Relaxed structures: AuSn2 with Pb on 8 of 16 Sn sites

The cell and atoms relaxed within their starting symmetry. The learned potential PET-MAD chose the sites of any additives.

The crystal (Au8Pb8Sn8), relaxed in r2SCAN:
{"group": "Pbca", "cell": {"a": 7.038, "b": 7.268, "c": 12.403}, "sites": [["Au", "8c", 0.0245, 0.1172, 0.3686], ["Pb", "8c", 0.1507, 0.2391, 0.5824], ["Sn", "8c", 0.1221, 0.0238, 0.8239]]}
